Relaxed structures: R-3c Al2O3(01-12) on P2/c NiWO4(010)

2 cells of Al2O3(01-12) on 1 of NiWO4(010), with [01-1-1] along [001]; the film is strained by −4.0% and −4.5% in the plane and +3.9% along its normal. The learned potential PET-MAD placed the film on the substrate, for up to three pairs of terminations. DFT then relaxed up to 6 Å on each side of the interface, with the rest of the substrate held and the rest of the film rigid, and the same atoms of each slab alone.

The interface (40 Al, 16 Ni, 124 O and 16 W atoms), relaxed in r2SCAN+rVV10:
196
Lattice="4.89 0 0 -0.0401 9.1138 0 0 0 53.76" pbc="T T F"
O 4.546 1.177 7.063
O 2.77 3.378 7.061
O 4.526 5.735 7.062
O 2.751 7.935 7.061
Ni 1.202 4.556 7.566
Ni 1.182 9.112 7.566
W 3.656 2.277 8.142
W 3.636 6.834 8.142
O 2.158 1.258 8.666
O 0.262 3.3 8.667
O 2.138 5.814 8.667
O 0.242 7.858 8.667
O 2.721 3.3 9.846
O 2.701 7.857 9.847
O 4.588 1.259 9.85
O 4.567 5.817 9.851
W 1.211 2.278 10.317
W 1.191 6.835 10.317
Ni 3.646 4.554 11.165
Ni 3.626 9.111 11.165
O 1.974 1.113 11.433
O 0.451 3.445 11.433
O 1.954 5.67 11.432
O 0.43 8.002 11.433
O 4.423 1.094 12.849
O 2.892 3.463 12.849
O 4.403 5.651 12.849
O 2.871 8.02 12.849
Ni 1.222 0 13.051
Ni 1.202 4.557 13.051
W 3.657 2.278 13.973
W 3.637 6.835 13.973
O 2.094 1.265 14.375
O 0.332 3.292 14.375
O 2.073 5.822 14.375
O 0.311 7.849 14.375
O 4.538 1.265 15.596
O 2.776 3.292 15.596
O 4.518 5.822 15.596
O 2.756 7.849 15.596
W 1.212 2.278 15.998
W 1.192 6.835 15.998
Ni 3.667 0 16.92
Ni 3.647 4.557 16.92
O 1.978 1.094 17.123
O 0.447 3.463 17.123
O 1.958 5.651 17.123
O 0.427 8.02 17.123
O 4.423 1.094 18.482
O 2.892 3.463 18.482
O 4.403 5.651 18.482
O 2.871 8.02 18.482
Ni 1.222 0 18.685
Ni 1.202 4.557 18.685
W 3.657 2.278 19.607
W 3.637 6.835 19.607
O 2.094 1.265 20.009
O 0.332 3.292 20.009
O 2.073 5.822 20.009
O 0.311 7.849 20.009
O 4.538 1.265 21.23
O 2.776 3.292 21.23
O 4.518 5.822 21.23
O 2.756 7.849 21.23
W 1.212 2.278 21.632
W 1.192 6.835 21.632
Ni 3.667 0 22.554
Ni 3.647 4.557 22.554
O 1.978 1.094 22.756
O 0.447 3.463 22.756
O 1.958 5.651 22.756
O 0.427 8.02 22.756
O 4.41 1.099 24.144
O 2.888 3.435 24.119
O 4.39 5.656 24.144
O 2.867 7.992 24.119
Ni 1.193 4.547 24.344
Ni 1.173 9.104 24.344
W 3.637 2.279 25.275
W 3.617 6.836 25.275
O 2.096 1.23 25.695
O 0.303 3.276 25.703
O 2.076 5.786 25.695
O 0.283 7.833 25.703
O 2.7 3.338 26.831
O 2.68 7.895 26.831
O 4.597 1.146 26.873
O 4.577 5.703 26.873
W 1.189 2.225 27.302
W 1.169 6.782 27.302
Ni 3.574 4.474 28.253
Ni 3.554 9.031 28.253
O 2.231 1.404 28.509
O 0.211 3.173 28.49
O 2.21 5.961 28.509
O 0.191 7.73 28.49
O 4.405 0.53 29.977
O 4.385 5.087 29.977
O 2.049 4.145 30.121
O 2.029 8.702 30.121
Al 2.754 1.195 30.426
Al 0.364 3.551 30.37
Al 2.734 5.752 30.426
Al 0.344 8.108 30.37
O 1.353 2.085 31.121
O 3.825 2.62 31.093
O 1.333 6.642 31.121
O 3.805 7.177 31.093
Al 4.863 1.257 31.926
Al 2.429 3.496 31.891
Al 4.843 5.814 31.926
Al 2.409 8.053 31.891
O 3.18 0.544 32.288
O 0.702 4.21 32.262
O 3.16 5.1 32.288
O 0.683 8.767 32.262
O 4.798 1.94 33.642
O 2.349 2.82 33.627
O 4.778 6.497 33.642
O 2.329 7.377 33.627
Al 3.106 1.23 33.992
Al 0.653 3.537 33.978
Al 3.086 5.787 33.992
Al 0.633 8.094 33.978
O 1.718 0.365 34.762
O 4.147 4.393 34.764
O 1.698 4.922 34.762
O 4.127 8.95 34.764
Al 0.324 1.225 35.536
Al 2.759 3.531 35.535
Al 0.304 5.782 35.536
Al 2.739 8.088 35.535
O 3.515 1.937 35.877
O 1.063 2.823 35.877
O 3.495 6.494 35.877
O 1.044 7.38 35.877
O 0.255 0.542 37.254
O 2.681 4.218 37.254
O 0.235 5.099 37.254
O 2.661 8.774 37.254
Al 3.445 1.256 37.596
Al 0.991 3.506 37.595
Al 3.425 5.813 37.596
Al 0.971 8.063 37.595
O 2.05 2.115 38.368
O 4.492 2.645 38.368
O 2.03 6.672 38.368
O 4.471 7.202 38.368
Al 0.661 1.253 39.143
Al 3.096 3.504 39.144
Al 0.641 5.809 39.143
Al 3.076 8.06 39.144
O 3.856 0.545 39.485
O 1.397 4.215 39.485
O 3.835 5.102 39.485
O 1.377 8.772 39.485
O 0.583 1.939 40.861
O 3.027 2.821 40.862
O 0.563 6.496 40.861
O 3.007 7.378 40.862
Al 3.783 1.228 41.203
Al 1.327 3.534 41.204
Al 3.763 5.785 41.203
Al 1.307 8.091 41.204
O 2.393 0.366 41.976
O 4.822 4.393 41.976
O 2.373 4.923 41.976
O 4.802 8.95 41.976
Al 0.998 1.228 42.751
Al 3.433 3.528 42.75
Al 0.978 5.785 42.751
Al 3.413 8.085 42.75
O 4.191 1.939 43.111
O 1.743 2.82 43.11
O 4.171 6.496 43.111
O 1.723 7.377 43.11
O 0.954 0.542 44.442
O 3.383 4.215 44.442
O 0.934 5.099 44.442
O 3.363 8.772 44.442
Al 1.673 3.493 44.85
Al 1.653 8.05 44.85
Al 4.127 1.268 44.851
Al 4.107 5.825 44.851
O 2.733 2.114 45.655
O 0.284 2.642 45.652
O 2.713 6.671 45.655
O 0.265 7.199 45.652
Al 3.759 3.631 46.25
Al 3.739 8.188 46.25
Al 1.327 1.122 46.251
Al 1.307 5.679 46.251
O 4.605 0.544 46.676
O 2.143 4.211 46.67
O 4.585 5.101 46.676
O 2.123 8.768 46.67

The strained slab of R-3c Al2O3(01-12) alone (40 Al and 60 O atoms), relaxed in r2SCAN+rVV10:
100
Lattice="4.89 0 0 -0.0401 9.1138 0 0 0 30.24" pbc="T T F"
O 4.377 0.531 6.824
O 1.915 4.197 6.817
O 4.357 5.088 6.824
O 1.895 8.754 6.817
Al 2.756 1.114 7.236
Al 0.3 3.617 7.235
Al 2.737 5.671 7.236
Al 0.28 8.174 7.235
O 1.341 2.1 7.84
O 3.782 2.628 7.838
O 1.321 6.657 7.84
O 3.762 7.185 7.838
Al 4.841 1.247 8.636
Al 2.386 3.478 8.636
Al 4.821 5.804 8.636
Al 2.366 8.034 8.636
O 3.13 0.528 9.045
O 0.67 4.199 9.044
O 3.11 5.085 9.045
O 0.65 8.756 9.044
O 4.774 1.924 10.374
O 2.325 2.804 10.375
O 4.753 6.481 10.374
O 2.305 7.361 10.375
Al 3.084 1.216 10.741
Al 0.629 3.515 10.741
Al 3.064 5.773 10.741
Al 0.609 8.072 10.741
O 1.697 0.349 11.515
O 4.124 4.378 11.513
O 1.677 4.906 11.515
O 4.104 8.935 11.513
Al 0.302 1.209 12.282
Al 2.737 3.515 12.28
Al 0.282 5.766 12.282
Al 2.717 8.072 12.28
O 3.493 1.92 12.623
O 1.041 2.807 12.623
O 3.473 6.477 12.623
O 1.021 7.364 12.623
O 0.233 0.526 14
O 2.659 4.201 13.999
O 0.213 5.083 14
O 2.639 8.758 13.999
Al 3.423 1.24 14.341
Al 0.969 3.49 14.341
Al 3.403 5.796 14.341
Al 0.949 8.047 14.341
O 2.028 2.099 15.113
O 4.469 2.629 15.114
O 2.008 6.655 15.113
O 4.449 7.186 15.114
Al 0.639 1.236 15.888
Al 3.074 3.487 15.89
Al 0.619 5.793 15.888
Al 3.054 8.044 15.89
O 3.833 0.529 16.231
O 1.375 4.199 16.231
O 3.813 5.085 16.231
O 1.355 8.756 16.231
O 0.561 1.923 17.607
O 3.005 2.805 17.607
O 0.54 6.48 17.607
O 2.985 7.361 17.607
Al 3.761 1.212 17.948
Al 1.305 3.518 17.949
Al 3.741 5.769 17.948
Al 1.285 8.075 17.949
O 2.371 0.35 18.722
O 4.8 4.377 18.721
O 2.351 4.907 18.722
O 4.78 8.934 18.721
Al 0.975 1.212 19.497
Al 3.411 3.512 19.496
Al 0.955 5.769 19.497
Al 3.391 8.069 19.496
O 4.169 1.923 19.856
O 1.72 2.804 19.855
O 4.149 6.48 19.856
O 1.7 7.361 19.855
O 0.932 0.526 21.188
O 3.361 4.199 21.188
O 0.912 5.083 21.188
O 3.341 8.756 21.188
Al 4.105 1.252 21.596
Al 1.65 3.477 21.596
Al 4.085 5.809 21.596
Al 1.63 8.034 21.596
O 2.711 2.098 22.4
O 0.262 2.626 22.398
O 2.691 6.654 22.4
O 0.242 7.183 22.398
Al 1.305 1.106 22.996
Al 3.737 3.615 22.995
Al 1.285 5.663 22.996
Al 3.717 8.172 22.995
O 4.582 0.528 23.422
O 2.121 4.195 23.415
O 4.562 5.085 23.422
O 2.101 8.752 23.415
